Relaxed structures: P-4m2 AlInP2(112) [zincblende (110)] on P-3m1 ZrSe2(0001)

3 cells of AlInP2(112) on 11 of ZrSe2(0001), with [02-1] along [5-4-10]; the film is strained by +3.8% and −2.8% in the plane and −0.6% along its normal. The learned potential PET-MAD placed the film on the substrate, for up to three pairs of terminations. DFT then relaxed up to 6 Å on each side of the interface, with the rest of the substrate held and the rest of the film rigid, and the same atoms of each slab alone.

The interface (27 Al, 27 In, 54 P, 88 Se and 44 Zr atoms), relaxed in r2SCAN+rVV10:
240
Lattice="-1.898 9.862 0 -13.2856 -3.2873 0 0 0 56" pbc="T T F"
Se -11.386 -2.192 7.51
Se -13.284 1.095 7.51
Se -9.488 1.095 7.51
Se -5.692 1.095 7.51
Se -1.897 1.095 7.51
Se -11.386 4.383 7.51
Se -7.59 4.383 7.51
Se -3.795 4.383 7.51
Se -9.488 7.67 7.51
Se -5.692 7.67 7.51
Se -1.897 7.67 7.51
Zr -11.393 -0.009 9.072
Zr -7.597 -0.009 9.072
Zr -3.801 -0.009 9.072
Zr -13.291 3.279 9.072
Zr -9.495 3.279 9.072
Zr -5.699 3.279 9.072
Zr -1.903 3.279 9.072
Zr -11.393 6.566 9.072
Zr -7.597 6.566 9.072
Zr -3.801 6.566 9.072
Zr -1.903 9.853 9.072
Se -13.287 -1.094 10.63
Se -9.491 -1.095 10.63
Se -5.695 -1.095 10.63
Se -11.389 2.193 10.63
Se -7.593 2.193 10.63
Se -3.797 2.193 10.63
Se -13.287 5.48 10.63
Se -9.491 5.48 10.63
Se -5.695 5.48 10.63
Se -1.899 5.48 10.63
Se -3.797 8.768 10.63
Se -11.388 -2.192 13.649
Se -13.286 1.096 13.649
Se -9.49 1.096 13.649
Se -5.694 1.096 13.649
Se -1.898 1.096 13.649
Se -11.388 4.383 13.649
Se -7.592 4.383 13.649
Se -3.796 4.383 13.649
Se -9.49 7.67 13.649
Se -5.694 7.67 13.649
Se -1.898 7.67 13.649
Zr -11.388 0 15.216
Zr -7.592 0 15.216
Zr -3.796 0 15.216
Zr 0 0 15.216
Zr -13.286 3.287 15.216
Zr -9.49 3.287 15.216
Zr -5.694 3.287 15.216
Zr -1.898 3.287 15.216
Zr -11.388 6.575 15.216
Zr -7.592 6.575 15.216
Zr -3.796 6.575 15.216
Se -13.286 -1.096 16.784
Se -9.49 -1.096 16.784
Se -5.694 -1.096 16.784
Se -11.388 2.192 16.784
Se -7.592 2.192 16.784
Se -3.796 2.192 16.784
Se -13.286 5.479 16.784
Se -9.49 5.479 16.784
Se -5.694 5.479 16.784
Se -1.898 5.479 16.784
Se -3.796 8.766 16.784
Se -11.388 -2.192 19.841
Se -13.286 1.096 19.841
Se -9.49 1.096 19.841
Se -5.694 1.096 19.841
Se -1.898 1.096 19.841
Se -11.388 4.383 19.841
Se -7.592 4.383 19.841
Se -3.796 4.383 19.841
Se -9.49 7.67 19.841
Se -5.694 7.67 19.841
Se -1.898 7.67 19.841
Zr -11.388 0 21.408
Zr -7.592 0 21.408
Zr -3.796 0 21.408
Zr 0 0 21.408
Zr -13.286 3.287 21.408
Zr -9.49 3.287 21.408
Zr -5.694 3.287 21.408
Zr -1.898 3.287 21.408
Zr -11.388 6.575 21.408
Zr -7.592 6.575 21.408
Zr -3.796 6.575 21.408
Se -13.286 -1.096 22.976
Se -9.49 -1.096 22.976
Se -5.694 -1.096 22.976
Se -11.388 2.192 22.976
Se -7.592 2.192 22.976
Se -3.796 2.192 22.976
Se -13.286 5.479 22.976
Se -9.49 5.479 22.976
Se -5.694 5.479 22.976
Se -1.898 5.479 22.976
Se -3.796 8.766 22.976
Se -5.682 1.081 25.936
Se -7.602 4.364 25.93
Se -9.493 7.647 25.937
Se -11.409 -2.216 26.002
Se -13.289 1.063 26.019
Se -9.493 1.071 25.96
Se -1.853 1.093 26.025
Se -11.392 4.351 25.973
Se -3.744 4.389 25.994
Se -5.659 7.68 25.964
Se -1.888 7.657 26.026
Zr -7.582 -0.017 27.498
Zr -3.79 0.003 27.536
Zr -9.482 3.269 27.521
Zr -5.689 3.278 27.478
Zr -11.373 6.551 27.528
Zr -7.583 6.567 27.483
Zr -11.357 -0.023 27.558
Zr -13.267 3.257 27.573
Zr -1.901 3.276 27.598
Zr -15.168 6.544 27.599
Zr -3.805 6.568 27.573
Se -5.722 5.459 29.037
Se -9.451 -1.122 29.089
Se -5.697 -1.108 29.056
Se -11.349 2.163 29.1
Se -7.569 2.179 29.076
Se -3.828 2.184 29.087
Se -13.239 5.45 29.105
Se -9.462 5.462 29.096
Se -13.257 -1.105 29.185
Se -1.894 5.47 29.177
Se -3.813 8.755 29.157
P -8.885 0.576 32.047
P -5.08 4.927 32.09
P -14.596 6.005 32.068
P -2.543 2.195 32.234
P -12.023 3.317 32.234
P -8.245 7.665 32.234
In -13.412 -1.527 32.591
In -9.619 2.873 32.683
In -5.835 7.234 32.679
Al -6.776 0.023 32.786
Al -2.944 4.418 32.767
Al -12.469 5.52 32.796
In -9.839 -0.437 34.193
P -5.553 1.409 34.224
In -6.027 3.921 34.232
P -1.752 5.808 34.224
P -11.249 6.91 34.226
In -2.246 8.321 34.227
Al -3.207 1.186 34.264
Al -12.697 2.283 34.252
Al -8.908 6.66 34.271
P -12.326 -0.094 34.365
P -8.51 4.296 34.42
P -4.731 8.676 34.41
P -2.237 2.231 36.201
P -11.731 3.323 36.198
P -7.937 7.71 36.205
Al -13.17 -1.283 36.296
In -6.54 0.352 36.331
Al -9.381 3.09 36.317
In -2.734 4.736 36.325
In -12.229 5.83 36.328
Al -5.587 7.477 36.316
P -9.033 0.701 36.362
P -5.225 5.091 36.376
P -14.718 6.189 36.374
P -12.202 -0.221 38.204
P -8.406 4.162 38.204
P -4.61 8.545 38.204
Al -9.858 -0.454 38.291
In -3.198 1.186 38.3
In -12.688 2.282 38.3
Al -6.062 3.929 38.291
In -8.892 6.665 38.3
Al -2.267 8.312 38.291
P -5.684 1.547 38.388
P -1.888 5.93 38.388
P -11.378 7.025 38.388
P -8.888 0.609 40.198
P -5.092 4.992 40.198
P -14.582 6.088 40.198
In -13.17 -1.272 40.294
Al -6.545 0.376 40.285
In -9.374 3.111 40.294
Al -2.749 4.759 40.285
Al -12.239 5.855 40.285
In -5.579 7.494 40.294
P -2.371 2.376 40.382
P -11.861 3.472 40.382
P -8.065 7.855 40.382
P -5.575 1.438 42.192
P -1.779 5.821 42.192
P -11.268 6.917 42.192
In -9.857 -0.442 42.288
Al -3.231 1.205 42.279
Al -12.721 2.301 42.279
In -6.061 3.941 42.288
Al -8.925 6.684 42.279
In -2.265 8.324 42.288
P -12.343 -0.082 42.376
P -8.547 4.301 42.376
P -4.751 8.684 42.376
Al -13.22 -1.265 44.243
P -2.289 2.226 44.216
Al -9.424 3.118 44.243
P -11.778 3.322 44.216
Al -5.628 7.502 44.243
P -7.983 7.705 44.216
In -6.541 0.356 44.252
In -2.745 4.739 44.252
In -12.235 5.835 44.252
P -9.033 0.735 44.383
P -5.237 5.118 44.383
P -14.726 6.213 44.383
P -12.23 -0.189 46.145
P -8.434 4.194 46.145
P -4.638 8.578 46.145
Al -9.897 -0.434 46.318
Al -6.101 3.95 46.318
Al -2.305 8.333 46.318
In -3.247 1.217 46.385
P -5.729 1.568 46.358
In -12.736 2.313 46.385
P -1.933 5.951 46.358
In -8.941 6.696 46.385
P -11.423 7.047 46.358
In -13.414 -1.589 47.832
Al -6.862 0.095 47.791
In -9.618 2.795 47.832
Al -3.067 4.478 47.791
Al -12.556 5.574 47.791
In -5.822 7.178 47.832
P -9.071 0.424 48.367
P -5.275 4.808 48.367
P -14.765 5.903 48.367
P -2.417 2.373 48.521
P -11.906 3.469 48.521
P -8.11 7.852 48.521

The strained slab of P-4m2 AlInP2(112) [zincblende (110)] alone (27 Al, 27 In and 54 P atoms), relaxed in r2SCAN+rVV10:
108
Lattice="-1.898 9.862 0 -13.2856 -3.2873 0 0 0 30.24" pbc="T T F"
P -8.887 0.545 6.867
P -5.092 4.928 6.867
P -14.582 6.024 6.868
P -2.532 2.192 7.051
P -12.022 3.288 7.051
P -8.226 7.671 7.05
In -13.43 -1.56 7.56
Al -6.78 0.014 7.631
In -9.634 2.822 7.56
Al -2.985 4.398 7.63
Al -12.474 5.494 7.631
In -5.838 7.206 7.56
In -9.832 -0.455 9.03
In -6.036 3.928 9.029
In -2.24 8.311 9.03
Al -3.215 1.186 9.083
P -5.558 1.413 9.065
Al -12.705 2.282 9.083
P -1.763 5.796 9.065
Al -8.909 6.665 9.083
P -11.252 6.892 9.065
P -12.313 -0.089 9.256
P -8.517 4.294 9.256
P -4.721 8.677 9.256
P -2.244 2.228 11.033
P -11.733 3.324 11.033
P -7.938 7.707 11.033
Al -13.177 -1.29 11.157
In -6.537 0.351 11.171
P -9.029 0.702 11.198
Al -9.38 3.093 11.157
In -2.741 4.735 11.171
P -5.233 5.084 11.198
In -12.231 5.83 11.171
P -14.723 6.181 11.198
Al -5.585 7.476 11.157
P -12.203 -0.214 13.042
P -8.407 4.169 13.042
P -4.612 8.552 13.042
Al -9.86 -0.447 13.128
In -3.2 1.192 13.138
In -12.69 2.288 13.138
Al -6.064 3.936 13.128
In -8.894 6.671 13.138
Al -2.268 8.319 13.128
P -5.686 1.553 13.225
P -1.89 5.936 13.225
P -11.38 7.032 13.225
P -8.89 0.615 15.036
P -5.094 4.998 15.036
P -14.584 6.094 15.036
In -13.172 -1.265 15.132
Al -6.547 0.382 15.122
In -9.376 3.118 15.132
Al -2.751 4.765 15.122
Al -12.24 5.861 15.122
In -5.58 7.501 15.132
P -2.373 2.383 15.219
P -11.862 3.478 15.219
P -8.066 7.861 15.219
P -5.576 1.445 17.03
P -1.78 5.828 17.03
P -11.27 6.923 17.03
In -9.859 -0.436 17.126
Al -3.233 1.212 17.116
Al -12.723 2.307 17.116
In -6.063 3.947 17.126
Al -8.927 6.691 17.116
In -2.267 8.33 17.126
P -12.345 -0.075 17.213
P -8.549 4.308 17.213
P -4.753 8.691 17.213
Al -13.221 -1.258 19.08
In -6.543 0.362 19.089
P -2.29 2.233 19.053
Al -9.425 3.125 19.08
P -11.78 3.329 19.053
In -2.747 4.746 19.089
In -12.237 5.841 19.089
Al -5.63 7.508 19.08
P -7.984 7.712 19.053
P -9.034 0.741 19.221
P -5.238 5.124 19.221
P -14.728 6.22 19.221
P -12.232 -0.182 20.982
P -8.436 4.201 20.982
P -4.64 8.584 20.982
Al -9.899 -0.427 21.155
In -3.248 1.223 21.222
P -5.731 1.575 21.195
In -12.738 2.319 21.222
Al -6.103 3.956 21.155
P -1.935 5.958 21.195
In -8.942 6.702 21.222
P -11.425 7.053 21.195
Al -2.307 8.339 21.155
Al -6.864 0.102 22.628
Al -3.068 4.485 22.628
Al -12.558 5.581 22.628
In -13.416 -1.582 22.669
In -9.62 2.801 22.669
In -5.824 7.184 22.669
P -9.073 0.431 23.204
P -5.277 4.814 23.204
P -14.767 5.91 23.204
P -2.418 2.379 23.358
P -11.908 3.475 23.358
P -8.112 7.858 23.358
